Relaxed point defects in Zr2ON2 (C2/m)

Each is one defect in a periodic cell, named by the atoms that it adds and removes. Nearby atoms may have rearranged, and its site needn't be the most stable one. Unless it was free, the lattice is the bulk crystal's, which may come from another functional.

One interstitial Se atom (N30O15SeZr30, charge -2), loosely relaxed in r2SCAN:
76
Lattice="5.353 1.648 8.105 1.4864 6.592 -8.0986 -6.8394 8.24 -0.0064" pbc="T T T"
Se 1.437 6.576 -7.928
Zr -2.89 11.502 -6.962
Zr 0.55 8.359 -6.279
N -4.218 13.165 -5.681
N 0.498 10.081 -5.18
N 0.492 6.647 -5.141
O -1.815 8.276 -5.006
O -1.969 11.578 -4.995
Zr 2.486 6.563 -4.192
Zr -4.269 11.564 -4.244
Zr -1.093 13.142 -3.773
Zr -1.024 6.578 -3.702
Zr -1.058 9.923 -3.719
O -3.233 10.043 -3.164
O 3.517 8.249 -3.063
O -3.425 13.147 -3.05
N 1.033 3.333 -2.736
N 1.012 9.86 -2.675
N 1.015 6.598 -2.65
N -4.703 8.16 -2.29
N -1.329 8.24 -2.273
N -1.278 11.505 -2.253
N -1.373 14.546 -2.262
N -1.272 4.961 -2.237
Zr -6.022 9.822 -1.702
Zr 0.736 4.911 -1.457
Zr 0.73 11.553 -1.469
Zr 0.692 8.237 -1.44
Zr -2.66 6.633 -1.099
Zr 4.427 8.253 -1.103
Zr -2.604 9.852 -1.042
Zr -2.394 13.127 -0.99
N 2.48 8.258 -0.32
N 2.436 11.559 -0.253
N 2.446 4.926 -0.236
N -4.53 6.503 -0.177
N -4.51 9.928 -0.191
O -0.1 12.993 0.026
O 0.002 3.464 0.125
O 0.151 6.636 0.119
O 0.113 9.831 0.107
N -2.42 5.046 0.322
N 4.409 6.573 0.309
N -2.442 8.219 0.304
N 4.409 9.932 0.375
N -2.437 11.421 0.375
Zr 2.454 6.614 1.043
Zr 2.398 3.326 1.099
Zr -4.417 8.209 1.11
Zr 2.447 9.888 1.063
Zr -0.725 5.037 1.567
Zr -0.677 8.274 1.614
Zr -0.674 11.486 1.602
Zr 5.776 6.513 1.866
N 1.37 8.216 2.316
N 1.35 11.512 2.332
N 1.306 5.012 2.369
N 1.216 1.71 2.46
N -1.002 6.663 2.818
N -0.947 9.851 2.91
N -1.001 12.996 2.911
O 3.725 6.568 2.973
O 3.315 3.358 3.122
O -3.537 8.162 3.066
Zr 1.047 6.577 3.839
Zr 1.036 3.363 3.912
Zr 1.329 9.88 3.927
Zr -2.835 9.873 4.005
Zr 4.268 4.944 4.388
O 2.182 8.04 4.849
O 1.961 5.014 5.022
N -0.458 6.533 5.325
O -1.595 9.88 5.456
N 3.988 3.562 5.913
Zr -0.72 8.257 6.415
Zr 2.93 4.992 7.113

One interstitial Se atom (N30O15SeZr30), loosely relaxed in r2SCAN:
76
Lattice="5.353 1.648 8.105 1.4864 6.592 -8.0986 -6.8394 8.24 -0.0064" pbc="T T T"
O 1.5 6.599 -8.069
Zr -2.896 11.546 -7.039
Zr 0.778 8.213 -6.593
N -4.086 13.166 -5.798
N 0.457 6.602 -5.36
N 0.465 9.829 -5.376
O -1.962 8.26 -4.972
O -2.04 11.536 -4.984
Zr 2.51 6.559 -4.343
Zr -4.304 11.525 -4.263
Zr -1.055 9.919 -3.862
Zr -1.07 6.584 -3.838
Zr -1.228 13.175 -3.787
O -3.37 9.86 -3.072
O -3.437 13.155 -3.089
O 3.102 8.252 -2.96
N 0.963 6.456 -2.881
N 0.971 10.045 -2.9
N 0.965 3.235 -2.79
N -1.314 4.903 -2.311
N -1.139 8.258 -2.313
N -1.337 11.574 -2.297
N -1.426 14.883 -2.249
Zr 1.026 8.252 -1.918
Zr 0.713 4.894 -1.579
Zr 0.712 11.58 -1.552
Zr -6.146 9.87 -1.527
Zr -2.441 6.57 -1.055
Zr 4.277 8.229 -1.056
Zr -2.438 9.924 -1.069
Zr -2.515 13.206 -1.044
N 2.388 4.942 -0.287
N -4.4 6.623 -0.287
N 2.247 8.251 -0.26
N -4.397 9.874 -0.291
N 2.4 11.538 -0.272
O -0.053 6.443 -0.082
O -0.063 10.057 -0.083
O -0.011 3.249 -0.018
O -0.023 13.253 0.024
N -2.432 4.928 0.282
N 4.377 6.629 0.313
N -2.336 8.245 0.331
N 4.401 9.861 0.27
N -2.427 11.559 0.302
Zr -0.305 8.263 0.848
Zr 2.47 3.289 1.056
Zr 2.487 6.569 1.14
Zr -4.336 8.25 1.059
Zr 2.525 9.919 1.144
Zr -0.707 4.883 1.526
Zr 6.103 6.6 1.55
Zr -0.697 11.596 1.553
N 1.449 8.244 2.214
N 1.281 1.664 2.305
N 1.326 4.94 2.291
N 1.323 11.55 2.317
N -1.018 13.227 2.782
N -0.988 10.141 2.883
N -1.006 6.238 2.971
O 3.313 3.277 3.14
O 3.381 6.564 3.131
Se -0.937 8.175 3.212
O -3.676 8.27 3.157
Zr 1.046 3.332 3.763
Zr 1.102 6.594 3.915
Zr 1.091 9.894 3.895
Zr 4.278 4.915 4.265
Zr -2.616 9.898 4.292
O 1.942 4.955 5.018
O 2.047 8.263 5.007
N -0.455 6.64 5.446
N -0.484 9.902 5.402
N 3.997 3.245 5.789
Zr -0.829 8.263 6.608
Zr 2.853 4.936 7.025

One interstitial Se atom (N30O15SeZr30, charge +4), loosely relaxed in r2SCAN:
76
Lattice="5.353 1.648 8.105 1.4864 6.592 -8.0986 -6.8394 8.24 -0.0064" pbc="T T T"
Zr -3.177 11.524 -7.126
Zr 0.743 8.248 -6.516
N -4.133 13.185 -5.761
N 0.529 9.957 -5.361
N 0.514 6.612 -5.317
O -1.861 8.268 -5.011
O -2.03 11.554 -4.898
Zr 2.582 6.598 -4.248
Zr -4.266 11.55 -4.231
Zr -1.009 6.617 -3.893
Zr -1.069 9.929 -3.902
Zr -1.145 13.191 -3.695
O 3.389 8.273 -3.056
O -3.377 9.883 -3.082
O -3.434 13.189 -3.021
N 0.978 3.31 -2.785
N 0.995 6.607 -2.808
N 0.967 9.917 -2.82
N -1.319 14.84 -2.278
N -1.303 4.991 -2.246
N -1.3 8.243 -2.249
N -1.305 11.539 -2.25
Zr 0.773 4.973 -1.591
Zr 0.785 8.249 -1.61
Zr -6.115 9.909 -1.581
Zr 0.75 11.543 -1.592
Zr -2.488 6.617 -1.275
Zr 4.34 8.253 -1.099
Zr -2.409 9.914 -1.106
Zr -2.532 13.189 -1.024
N -4.456 6.6 -0.396
N -4.378 9.912 -0.314
N 2.476 11.545 -0.305
N 2.374 4.906 -0.189
N 2.4 8.298 -0.239
O -0.12 3.338 -0.052
O 0.179 6.615 0.044
O -6.71 8.275 0.043
O -0.045 9.891 -0.043
O 0.129 13.167 0.062
N 4.417 6.608 0.274
N 4.471 9.89 0.27
N -2.376 11.534 0.283
N -2.409 5.146 0.431
N -2.413 8.08 0.417
Zr -4.674 8.28 0.956
Zr 2.575 3.256 1.115
Zr 2.473 6.622 1.077
Zr 2.571 9.934 1.086
Zr -0.427 4.837 1.424
Zr -0.426 8.381 1.405
Se -2.668 6.618 1.535
Zr 6.055 6.586 1.609
Zr -0.73 11.554 1.577
N 1.302 1.672 2.302
N 1.311 11.536 2.31
N 1.36 8.214 2.407
N 1.347 5.02 2.451
N -1.239 6.613 2.577
N -0.967 9.845 2.736
N -0.995 13.165 2.798
O 3.437 3.293 3.115
O 3.481 6.608 3.135
O -3.528 8.247 3.197
Zr 1.05 9.917 3.847
Zr 1.069 3.312 3.871
Zr 1.229 6.585 3.957
Zr -2.552 9.881 4.21
Zr 4.312 4.941 4.262
O 1.965 8.281 4.983
O 1.998 4.961 5.08
N -0.533 6.596 5.194
N -0.52 9.913 5.285
N 4.047 3.31 5.811
Zr -0.781 8.259 6.484
Zr 2.985 4.947 7.049

One interstitial Se atom (N30O15SeZr30, charge -1, atomic moments summing to 0.8 μB), loosely relaxed in r2SCAN:
76
Lattice="5.353 1.648 8.105 1.4864 6.592 -8.0986 -6.8394 8.24 -0.0064" pbc="T T T"
Se 1.433 6.599 -8.035
Zr -2.871 11.451 -6.929
Zr 0.586 8.394 -6.334
N -4.261 13.213 -5.639
N 0.431 6.698 -5.183
N 0.454 10.069 -5.185
O -1.943 8.302 -4.986
O -2.05 11.547 -4.93
Zr 2.475 6.611 -4.188
Zr -4.335 11.6 -4.239
Zr -1.082 9.916 -3.757
Zr -1.098 13.186 -3.79
Zr -1.099 6.585 -3.745
O 3.488 8.257 -3.045
O -3.662 9.957 -3.027
O -3.376 13.21 -3.026
N 0.99 3.39 -2.732
N 0.962 6.59 -2.678
N 0.994 9.855 -2.703
N -1.332 4.959 -2.266
N -1.358 8.263 -2.282
N -1.329 11.491 -2.301
N -1.218 14.803 -2.349
Zr -5.778 9.807 -1.746
N -4.253 8.051 -1.577
Zr 0.671 8.234 -1.485
Zr 0.693 11.519 -1.477
Zr 0.67 4.934 -1.444
Zr -2.647 6.663 -1.064
Zr 4.36 8.246 -1.082
Zr -2.65 9.79 -1.038
Zr -2.438 13.141 -1.024
N 2.415 8.239 -0.29
N 2.433 11.552 -0.269
N 2.411 4.935 -0.235
N -4.55 10.045 -0.086
N -4.534 6.47 -0.03
O -0.097 13.037 -0.044
O -0.171 3.469 0.081
O 0.084 6.625 0.105
O 0.111 9.862 0.068
N -2.438 5.003 0.347
N 4.4 6.572 0.266
N 4.397 9.905 0.321
N -2.429 11.482 0.304
N -2.434 8.243 0.364
Zr 2.442 6.608 1.045
Zr 2.432 9.882 1.036
Zr 2.487 3.373 1.179
Zr -4.426 8.25 1.15
Zr -0.71 11.514 1.525
Zr -0.735 5.015 1.574
Zr -0.706 8.245 1.563
Zr 5.772 6.56 1.855
N 1.332 8.239 2.331
N 1.302 4.997 2.384
N 1.304 11.475 2.352
N 1.177 1.719 2.454
N -1.023 9.873 2.728
N -1.026 6.65 2.829
N -1.011 13.025 2.88
O 3.69 6.563 2.962
O -3.552 8.226 3.107
O 3.35 3.287 3.155
Zr 1.096 9.865 3.792
Zr 1.056 3.321 3.921
Zr 1.052 6.554 3.853
Zr -2.638 9.868 4.206
Zr 4.295 4.895 4.378
O 2.049 8.104 4.852
O 2.033 4.943 5.039
O -0.684 9.804 5.052
N -0.452 6.503 5.328
N 4.196 3.265 5.784
Zr -0.572 8.197 6.466
Zr 2.96 4.994 7.138

One interstitial Se atom (N30O15SeZr30, charge +3, atomic moments summing to 0.8 μB), loosely relaxed in r2SCAN:
76
Lattice="5.353 1.648 8.105 1.4864 6.592 -8.0986 -6.8394 8.24 -0.0064" pbc="T T T"
Zr -3.196 11.528 -7.132
Zr 0.73 8.255 -6.516
N -4.168 13.173 -5.77
N 0.5 6.612 -5.316
N 0.525 9.947 -5.338
O -1.866 8.273 -5.012
O -2.023 11.533 -4.915
Zr 2.563 6.581 -4.252
Zr -4.288 11.541 -4.235
Zr -1.039 6.603 -3.902
Zr -1.077 9.914 -3.895
Zr -1.075 13.171 -3.741
O 3.404 8.253 -3.089
O -3.403 9.879 -3.083
O -3.456 13.17 -3.055
N 0.949 3.307 -2.79
N 0.971 6.597 -2.804
N 0.958 9.888 -2.803
N -1.341 4.98 -2.259
N -1.342 8.22 -2.253
N -1.319 11.527 -2.269
N -1.357 14.812 -2.319
Zr 0.735 4.96 -1.582
Zr 0.734 8.231 -1.584
Zr -6.142 9.903 -1.588
Zr 0.724 11.512 -1.561
Zr -2.561 6.598 -1.3
Zr 4.329 8.25 -1.106
Zr -2.432 9.891 -1.092
Zr -2.541 13.17 -1.073
N -4.506 6.59 -0.443
N 2.404 8.281 -0.277
N -4.404 9.905 -0.327
N 2.455 11.531 -0.302
N 2.377 4.899 -0.235
O -0.135 3.345 -0.043
O -6.749 8.268 0.033
O -0.075 9.847 -0.031
O 0.178 6.598 0.062
O 0.092 13.156 0.077
N 4.416 6.591 0.244
N 4.454 9.881 0.274
N -2.393 11.524 0.271
N -2.443 5.139 0.414
N -2.452 8.066 0.397
Zr -4.688 8.259 0.946
Zr 2.473 6.606 1.048
Zr 2.544 3.258 1.104
Zr 2.54 9.912 1.083
Zr -0.454 4.88 1.489
Se -2.729 6.607 1.516
Zr -0.463 8.304 1.485
Zr 6.008 6.569 1.624
Zr -0.757 11.522 1.58
N 1.288 1.658 2.291
N 1.399 8.262 2.343
N 1.287 11.526 2.306
N 1.395 4.941 2.39
N -0.872 6.586 2.819
N -0.976 9.826 2.755
N -1.014 13.142 2.802
O 3.45 3.264 3.095
O 3.493 6.598 3.086
O -3.52 8.234 3.165
Zr 1.04 9.92 3.849
Zr 1.067 3.287 3.88
Zr 1.12 6.574 3.899
Zr -2.573 9.867 4.207
Zr 4.272 4.928 4.254
O 1.935 8.258 4.931
O 1.964 4.944 5.046
N -0.522 6.579 5.314
N -0.542 9.904 5.288
N 4.019 3.309 5.806
Zr -0.846 8.259 6.509
Zr 2.95 4.94 7.051

One interstitial Se atom (N60O30SeZr60, charge +2), relaxed in r2SCAN:
151
Lattice="-5.353 8.24 -8.105 -5.353 -8.24 -8.105 -13.6787 0 -0.0128" pbc="T T T"
N -19.963 0.001 -15.933
Zr -21.917 0.014 -15.142
Zr -18.267 0.008 -14.663
N -9.419 -1.644 -13.858
N -16.247 -0.005 -13.904
N -9.4 1.668 -13.881
N -18.556 -1.607 -13.406
N -11.7 0.025 -13.426
N -18.535 1.651 -13.441
O -14.146 -1.651 -13.139
O -21.001 0.01 -13.119
O -14.167 1.655 -13.131
Zr -16.454 -1.639 -12.385
Zr -9.63 0.001 -12.36
Zr -16.507 1.634 -12.385
Zr -9.416 3.291 -12.385
Zr -9.649 -3.297 -12.346
Zr -13.249 -3.297 -11.976
Zr -20.122 -1.639 -11.951
Zr -13.27 0 -11.962
Zr -20.07 1.634 -11.95
Zr -13.483 3.29 -11.935
O -8.752 -4.942 -11.183
O -15.61 -3.299 -11.208
O -8.755 -1.651 -11.183
O -15.575 0.009 -11.216
O -8.733 1.655 -11.189
O -15.628 3.275 -11.207
O -8.575 4.944 -11.232
N -18.021 -4.989 -10.929
N -11.201 -3.299 -10.891
N -18.02 -1.608 -10.928
N -11.198 0.02 -10.895
N -18.042 1.649 -10.892
N -18.045 4.944 -10.884
N -11.178 3.409 -10.829
N -13.48 -4.949 -10.464
N -13.481 -1.645 -10.465
N -20.287 -3.296 -10.436
N -20.33 -0.005 -10.431
N -13.496 1.667 -10.442
N -20.31 3.276 -10.428
N -13.652 4.943 -10.323
Zr -18.214 -3.298 -9.814
Zr -18.31 -6.603 -9.671
Zr -11.476 -4.953 -9.678
Zr -11.477 -1.644 -9.677
Zr -18.311 0.007 -9.67
Zr -11.475 1.656 -9.69
Zr -18.317 3.293 -9.663
Zr -18.32 6.594 -9.662
Zr -11.657 4.947 -9.333
Zr -14.658 -6.608 -9.192
Zr -7.834 -4.951 -9.174
Zr -14.635 -3.299 -9.216
Zr -7.836 -1.644 -9.177
Zr -14.661 0.014 -9.193
Zr -7.805 1.642 -9.156
Zr -7.798 4.943 -9.159
Zr -14.712 3.312 -9.135
Zr -14.716 6.575 -9.141
N -16.599 -3.297 -8.458
N -16.613 -6.597 -8.402
N -9.789 -4.947 -8.391
N -9.79 -1.646 -8.391
N -16.614 0.003 -8.401
N -9.784 1.66 -8.401
N -16.649 3.297 -8.356
N -9.778 4.943 -8.397
N -16.65 6.592 -8.358
O -19.007 -1.643 -8.152
O -5.358 -8.21 -8.079
O -12.189 -6.621 -8.136
O -19.01 -4.954 -8.148
O -12.177 -3.296 -8.123
O -12.187 0.031 -8.14
O -5.359 1.617 -8.079
O -12.219 3.292 -8.081
O -5.37 4.944 -8.094
O -12.207 6.6 -8.076
N -14.576 -4.945 -7.871
N -14.575 -1.649 -7.874
N -7.761 -6.582 -7.814
N -7.767 -3.297 -7.821
N -7.761 -0.013 -7.817
N -14.611 1.643 -7.827
N -7.756 3.293 -7.825
N -14.625 4.945 -7.772
N -7.757 6.594 -7.826
Zr -9.74 -6.596 -7.06
Zr -16.512 -4.929 -7.093
Zr -9.747 -3.296 -7.057
Zr -16.51 -1.664 -7.091
Zr -9.739 0.004 -7.06
Zr -16.565 1.633 -7.037
Zr -9.71 3.291 -7.041
Zr -16.589 4.945 -7.013
Zr -9.713 6.598 -7.043
Zr -5.887 -3.29 -6.887
Zr -12.905 -4.947 -6.568
Zr -12.908 -1.646 -6.566
Zr -12.913 1.639 -6.56
Zr -6.069 -6.578 -6.527
Zr -6.072 -0.008 -6.526
Zr -6.069 3.292 -6.539
Zr -6.07 6.601 -6.539
Zr -13.009 4.943 -6.417
N -3.894 -3.297 -5.894
N -10.913 -4.965 -5.802
N -10.915 -1.629 -5.803
N -4.051 -0.021 -5.775
N -10.893 1.65 -5.799
N -4.065 3.291 -5.753
N -10.936 4.941 -5.793
N -6.367 -4.829 -5.388
N -6.366 -1.762 -5.392
N -13.179 -3.297 -5.346
N -13.183 -0.002 -5.338
N -6.348 1.628 -5.321
N -13.203 3.254 -5.302
N -6.345 4.947 -5.325
O -15.598 -4.965 -5.021
O -8.97 -3.297 -4.985
O -15.598 -1.629 -5.022
O -8.809 -0.011 -5.027
O -15.65 1.637 -5.013
O -8.79 3.297 -5.034
O -15.615 4.944 -5.021
Zr -11.171 -3.297 -4.294
Zr -4.077 -1.648 -4.281
Zr -11.152 0.012 -4.278
Zr -4.276 1.645 -4.255
Zr -11.101 3.283 -4.28
Se -6.096 -3.314 -4.058
Zr -7.916 1.644 -3.857
Zr -14.7 -3.295 -3.831
Zr -8.115 -1.649 -3.831
Zr -14.72 0.012 -3.847
Zr -14.77 3.284 -3.845
O -10.273 -1.629 -3.104
O -3.382 -0.01 -3.086
O -10.221 1.635 -3.111
N -12.689 -0.005 -2.789
N -5.846 1.624 -2.791
N -5.827 -1.762 -2.721
N -14.958 -1.628 -2.323
N -8.144 -0.023 -2.336
N -14.978 1.651 -2.326
Zr -6.121 -0.013 -1.586
Zr -2.453 0.004 -1.053
N -4.431 -0.01 -0.297

One interstitial Se atom (N60O30SeZr60, charge +1, atomic moments summing to 0.7 μB), relaxed in r2SCAN:
151
Lattice="-5.353 8.24 -8.105 -5.353 -8.24 -8.105 -13.6787 0 -0.0128" pbc="T T T"
N -19.967 0.002 -15.918
Zr -21.924 0.017 -15.141
Zr -18.27 0.006 -14.662
N -9.416 -1.646 -13.864
N -16.245 -0.006 -13.909
N -9.394 1.668 -13.895
N -18.554 -1.61 -13.408
N -11.699 0.021 -13.425
N -18.532 1.65 -13.438
O -14.146 -1.648 -13.134
O -21.004 0.009 -13.111
O -14.171 1.657 -13.126
Zr -16.452 -1.637 -12.386
Zr -9.632 0.006 -12.363
Zr -16.507 1.636 -12.385
Zr -9.417 3.287 -12.388
Zr -9.648 -3.296 -12.348
Zr -13.251 -3.296 -11.972
Zr -20.124 -1.636 -11.952
Zr -13.265 0.007 -11.961
Zr -20.07 1.636 -11.949
Zr -13.482 3.292 -11.931
O -8.753 -4.945 -11.186
O -15.603 -3.298 -11.215
O -8.754 -1.65 -11.185
O -15.574 0.009 -11.218
O -8.726 1.655 -11.19
O -15.623 3.275 -11.208
O -8.571 4.943 -11.231
N -18.023 -4.985 -10.926
N -11.202 -3.297 -10.889
N -18.02 -1.61 -10.928
N -11.197 0.02 -10.895
N -18.042 1.648 -10.892
N -18.044 4.944 -10.884
N -11.174 3.415 -10.826
N -13.483 -4.947 -10.457
N -13.482 -1.644 -10.459
N -20.291 -3.296 -10.431
N -20.331 -0.007 -10.423
N -13.5 1.668 -10.427
N -20.311 3.276 -10.415
N -13.652 4.943 -10.313
Zr -18.219 -3.293 -9.809
Zr -18.308 -6.6 -9.67
Zr -11.475 -4.952 -9.677
Zr -11.476 -1.642 -9.678
Zr -18.311 0.007 -9.669
Zr -11.476 1.659 -9.691
Zr -18.316 3.294 -9.663
Zr -18.318 6.594 -9.663
Zr -11.654 4.947 -9.335
Zr -14.653 -6.611 -9.191
Zr -7.835 -4.954 -9.175
Zr -14.635 -3.301 -9.212
Zr -7.838 -1.643 -9.178
Zr -14.658 0.016 -9.193
Zr -7.802 1.645 -9.157
Zr -7.795 4.943 -9.16
Zr -14.706 3.312 -9.133
Zr -14.706 6.579 -9.141
N -16.597 -3.298 -8.468
N -16.61 -6.598 -8.416
N -9.788 -4.947 -8.398
N -9.79 -1.645 -8.397
N -16.612 0.004 -8.408
N -9.784 1.661 -8.405
N -16.647 3.297 -8.36
N -9.776 4.945 -8.397
N -16.646 6.593 -8.368
O -19.003 -1.646 -8.154
O -5.357 -8.211 -8.078
O -12.19 -6.62 -8.135
O -19.01 -4.962 -8.144
O -12.178 -3.298 -8.118
O -12.188 0.032 -8.138
O -5.358 1.617 -8.079
O -12.223 3.296 -8.077
O -5.368 4.946 -8.097
O -12.209 6.609 -8.081
N -14.58 -4.946 -7.861
N -14.577 -1.65 -7.869
N -7.763 -6.583 -7.806
N -7.769 -3.298 -7.819
N -7.762 -0.013 -7.811
N -14.614 1.643 -7.817
N -7.757 3.293 -7.818
N -14.628 4.947 -7.76
N -7.759 6.595 -7.817
Zr -9.745 -6.594 -7.056
Zr -16.521 -4.932 -7.091
Zr -9.75 -3.296 -7.055
Zr -16.516 -1.666 -7.091
Zr -9.742 0.003 -7.057
Zr -16.567 1.632 -7.035
Zr -9.708 3.291 -7.038
Zr -16.59 4.949 -7.016
Zr -9.712 6.602 -7.04
Zr -5.89 -3.291 -6.884
Zr -12.907 -4.947 -6.565
Zr -12.908 -1.647 -6.565
Zr -12.913 1.639 -6.559
Zr -6.07 -6.576 -6.524
Zr -6.071 -0.011 -6.524
Zr -6.07 3.29 -6.537
Zr -6.071 6.6 -6.538
Zr -13.004 4.939 -6.421
N -17.572 -3.296 -5.916
N -10.911 -4.964 -5.812
N -10.913 -1.628 -5.813
N -4.049 -0.022 -5.786
N -10.892 1.653 -5.804
N -4.064 3.291 -5.756
N -10.932 4.941 -5.797
N -6.367 -4.827 -5.386
N -6.371 -1.767 -5.394
N -13.181 -3.296 -5.344
N -13.184 -0.001 -5.336
N -6.349 1.628 -5.321
N -13.204 3.256 -5.301
N -6.344 4.945 -5.326
O -15.602 -4.965 -5.015
O -8.975 -3.296 -4.985
O -15.602 -1.629 -5.02
O -8.816 -0.01 -5.025
O -15.652 1.638 -5.01
O -8.792 3.296 -5.03
O -15.623 4.944 -5.012
Zr -11.17 -3.297 -4.295
Zr -4.078 -1.651 -4.283
Zr -11.152 0.01 -4.278
Zr -4.281 1.64 -4.254
Zr -11.1 3.282 -4.277
Se -6.096 -3.313 -4.058
Zr -7.914 1.64 -3.853
Zr -14.702 -3.294 -3.828
Zr -8.115 -1.646 -3.827
Zr -14.721 0.009 -3.844
Zr -14.772 3.283 -3.843
O -10.269 -1.629 -3.109
O -3.379 -0.013 -3.09
O -10.22 1.637 -3.117
N -12.693 -0.003 -2.79
N -5.848 1.628 -2.79
N -5.828 -1.762 -2.723
N -14.961 -1.628 -2.311
N -8.15 -0.022 -2.321
N -14.981 1.652 -2.32
Zr -6.121 -0.015 -1.587
Zr -2.45 0.002 -1.054
N -4.43 -0.008 -0.304
